Relaxed surfaces of ZrAu4 (Pnma)

Miller indices refer to the conventional cell with roughly a = 5.1 Å, b = 4.9 Å, c = 14.5 Å. A slab's termination, or an adsorbate's site, needn't be the most stable one. Unless it was free, the lattice is the bulk crystal's, which may come from another functional.

A (010) slab (48 Au and 12 Zr atoms), relaxed in r2SCAN:
60
Lattice="5.0725 0 0 0 14.4601 0 0 0 27.317" pbc="T T F"
Au 3.317 0.044 7.433
Au 3.309 2.903 7.419
Au 0.772 4.327 7.419
Au 0.781 7.186 7.433
Au 3.32 8.667 7.474
Au 0.848 10.071 7.501
Au 3.384 11.619 7.501
Au 0.784 13.023 7.474
Zr 0.761 1.479 7.619
Zr 3.297 5.751 7.619
Zr 1.722 8.638 9.853
Zr 4.258 13.052 9.853
Au 1.701 0.015 9.985
Au 4.253 1.467 9.999
Au 1.662 2.864 9.985
Au 4.199 4.366 9.985
Au 1.717 5.763 9.999
Au 4.238 7.215 9.985
Au 4.26 10.139 9.994
Au 1.724 11.552 9.994
Au 3.363 0.007 12.424
Au 0.827 7.223 12.424
Au 3.334 8.683 12.401
Au 0.891 10.056 12.394
Au 3.427 11.634 12.394
Au 0.798 13.008 12.401
Zr 0.808 1.422 12.454
Au 3.342 2.911 12.479
Au 0.806 4.319 12.479
Zr 3.345 5.808 12.454
Au 4.266 10.141 14.838
Au 1.73 11.549 14.838
Au 4.275 1.452 14.916
Au 1.646 2.826 14.923
Au 4.182 4.404 14.923
Au 1.738 5.778 14.916
Au 4.246 7.237 14.893
Zr 1.728 8.652 14.863
Zr 4.264 13.038 14.863
Au 1.709 14.453 14.893
Au 3.348 2.909 17.323
Au 0.812 4.322 17.323
Au 0.835 7.245 17.332
Au 3.355 8.697 17.318
Au 0.874 10.094 17.332
Au 3.41 11.596 17.332
Au 0.819 12.993 17.318
Au 3.371 14.445 17.332
Zr 0.814 1.408 17.464
Zr 3.35 5.822 17.464
Zr 1.776 8.709 19.698
Zr 4.312 12.981 19.698
Au 4.289 1.437 19.843
Au 1.688 2.841 19.816
Au 4.225 4.389 19.816
Au 1.752 5.793 19.843
Au 4.291 7.274 19.884
Au 4.3 10.133 19.898
Au 1.764 11.558 19.898
Au 1.755 14.416 19.884

A (101) slab (48 Au and 12 Zr atoms), relaxed in r2SCAN:
60
Lattice="4.9268 0 0 0 15.324 0 0 0 29.5528" pbc="T T F"
Au 1.232 2.153 7.671
Au 3.695 3.645 7.878
Au 1.232 7.251 8.296
Au 1.232 14.767 8.418
Au 3.695 8.589 8.608
Zr 3.695 1 8.891
Au 1.232 4.568 9.086
Au 1.232 12.055 9.37
Au 3.695 13.604 9.507
Zr 3.695 6.059 9.665
Zr 1.232 9.234 10.206
Au 3.695 10.84 10.258
Au 1.232 1.709 10.433
Au 3.695 3.324 10.741
Au 1.232 6.522 11.225
Zr 1.232 14.24 11.155
Au 3.695 0.498 11.63
Au 3.695 8.252 11.59
Au 1.232 11.495 12.196
Au 1.232 3.878 12.313
Au 3.695 13.108 12.383
Au 3.695 5.518 12.59
Au 1.232 8.759 13.117
Au 1.232 1.098 13.193
Au 3.695 10.439 13.487
Zr 3.695 2.764 13.574
Au 1.232 13.672 14.101
Au 1.232 6.134 14.208
Au 3.695 0.019 14.477
Zr 3.695 7.765 14.519
Zr 1.232 10.917 15.033
Au 1.232 3.339 15.076
Au 3.695 12.548 15.345
Au 3.695 5.01 15.452
Zr 1.232 0.594 15.979
Au 1.232 8.243 16.066
Au 3.695 2.261 16.36
Au 3.695 9.923 16.436
Au 1.232 13.164 16.963
Au 1.232 5.574 17.17
Au 3.695 14.804 17.24
Au 3.695 7.187 17.357
Au 1.232 2.86 17.923
Au 1.232 10.43 17.962
Au 3.695 12.16 18.328
Zr 3.695 4.442 18.397
Au 1.232 0.034 18.812
Au 3.695 1.649 19.12
Au 1.232 7.843 19.295
Zr 3.695 9.448 19.347
Zr 1.232 12.623 19.888
Au 1.232 5.078 20.045
Au 3.695 6.627 20.183
Au 3.695 14.114 20.467
Zr 1.232 2.358 20.662
Au 1.232 10.093 20.945
Au 3.695 3.915 21.135
Au 3.695 11.431 21.257
Au 1.232 15.037 21.675
Au 3.695 1.205 21.882

A (100) slab (48 Au and 12 Zr atoms), relaxed in r2SCAN:
60
Lattice="4.9268 0 0 0 14.4601 0 0 0 28.6327" pbc="T T F"
Au 1.232 7.228 7.577
Au 1.232 10.145 7.588
Au 1.232 1.489 7.721
Au 1.232 4.372 7.729
Au 3.695 11.652 7.693
Zr 1.232 13.057 7.749
Au 3.695 0.016 8.232
Au 3.695 8.721 8.178
Au 3.695 2.934 8.299
Zr 3.695 5.868 8.467
Zr 1.232 8.652 9.978
Au 1.232 0.01 10.137
Au 1.232 11.554 10.118
Au 1.232 5.787 10.181
Au 1.232 2.89 10.274
Au 3.695 10.104 10.74
Au 3.695 7.278 10.906
Au 3.695 12.992 10.902
Zr 3.695 1.42 10.954
Au 3.695 4.331 10.961
Au 1.232 1.432 12.645
Au 1.232 7.254 12.626
Au 1.232 10.131 12.599
Zr 1.232 13.031 12.582
Au 1.232 4.385 12.762
Au 3.695 11.609 13.379
Au 3.695 0.001 13.463
Au 3.695 2.907 13.497
Zr 3.695 5.812 13.513
Au 3.695 8.682 13.454
Zr 1.232 8.649 15.12
Au 1.232 11.553 15.136
Au 1.232 -0.001 15.17
Au 1.232 5.779 15.178
Au 1.232 2.851 15.254
Au 3.695 10.075 15.871
Au 3.695 4.329 16.034
Au 3.695 7.206 16.007
Au 3.695 13.028 15.987
Zr 3.695 1.429 16.051
Au 1.232 1.468 17.731
Au 1.232 7.183 17.727
Au 1.232 10.13 17.672
Zr 1.232 13.04 17.679
Au 1.232 4.356 17.893
Au 3.695 11.57 18.359
Au 3.695 2.906 18.514
Au 3.695 8.673 18.452
Au 3.695 14.45 18.496
Zr 3.695 5.808 18.655
Zr 1.232 8.592 20.165
Au 1.232 11.526 20.334
Au 1.232 14.445 20.4
Au 1.232 5.739 20.454
Zr 3.695 1.403 20.884
Au 1.232 2.808 20.94
Au 3.695 10.088 20.903
Au 3.695 12.971 20.912
Au 3.695 4.315 21.045
Au 3.695 7.232 21.056

A (011) slab (48 Au and 12 Zr atoms), relaxed in r2SCAN:
60
Lattice="5.0725 0 0 0 15.2764 0 0 0 28.4916" pbc="T T F"
Au 4.219 6.212 7.72
Au 3.39 13.85 7.72
Au 1.735 7.511 7.971
Au 0.801 15.149 7.971
Au 3.344 1.277 8.353
Au 4.265 8.915 8.353
Zr 0.796 2.514 9.004
Zr 1.74 10.153 9.004
Au 3.339 3.941 9.151
Au 4.27 11.579 9.151
Au 0.856 5.239 9.745
Au 1.681 12.877 9.745
Zr 3.324 6.704 10.257
Zr 4.285 14.342 10.257
Au 1.722 0.387 10.798
Au 0.814 8.025 10.798
Au 4.27 1.792 11.237
Au 3.339 9.43 11.237
Au 1.686 3.106 11.674
Au 0.85 10.744 11.674
Au 4.185 4.567 12.094
Au 3.424 12.205 12.094
Au 1.721 5.857 12.603
Au 0.815 13.495 12.603
Au 4.235 7.235 13.087
Au 3.374 14.874 13.087
Zr 0.82 0.952 13.548
Zr 1.717 8.59 13.548
Au 3.353 2.353 14.028
Au 4.256 9.991 14.028
Au 0.817 3.696 14.463
Au 1.72 11.334 14.463
Zr 3.356 5.098 14.944
Zr 4.253 12.736 14.944
Au 0.838 6.452 15.405
Au 1.698 14.09 15.405
Au 4.257 0.193 15.889
Au 3.352 7.831 15.889
Au 1.649 1.482 16.397
Au 0.888 9.12 16.397
Au 4.222 2.943 16.817
Au 3.386 10.581 16.817
Au 1.734 4.257 17.255
Au 0.802 11.896 17.255
Au 4.258 5.662 17.694
Au 3.351 13.3 17.694
Zr 1.749 6.984 18.235
Zr 0.787 14.622 18.235
Au 3.392 0.81 18.747
Au 4.217 8.448 18.747
Au 0.802 2.109 19.34
Au 1.734 9.747 19.34
Zr 3.332 3.535 19.488
Zr 4.277 11.173 19.488
Au 0.808 4.772 20.139
Au 1.728 12.411 20.139
Au 3.337 6.177 20.521
Au 4.272 13.815 20.521
Au 0.854 7.476 20.772
Au 1.682 15.114 20.772
